Relaxed surfaces of SiTaP (P4/nmm)

Miller indices refer to the conventional cell with roughly a = 3.4 Å, c = 7.6 Å. A slab's termination, or an adsorbate's site, needn't be the most stable one. Unless it was free, the lattice is the bulk crystal's, which may come from another functional.

A (001) slab (4 P, 4 Si and 4 Ta atoms), relaxed in r2SCAN:
12
Lattice="3.425 0 0 0 3.425 0 0 0 28.6707" pbc="T T F"
P 2.569 2.569 7.485
Ta 0.856 0.856 8.46
Si 2.569 0.856 10.475
Si 0.856 2.569 10.475
Ta 2.569 2.569 12.526
P 0.856 0.856 13.521
P 2.569 2.569 15.15
Ta 0.856 0.856 16.145
Si 2.569 0.856 18.196
Si 0.856 2.569 18.196
Ta 2.569 2.569 20.211
P 0.856 0.856 21.186
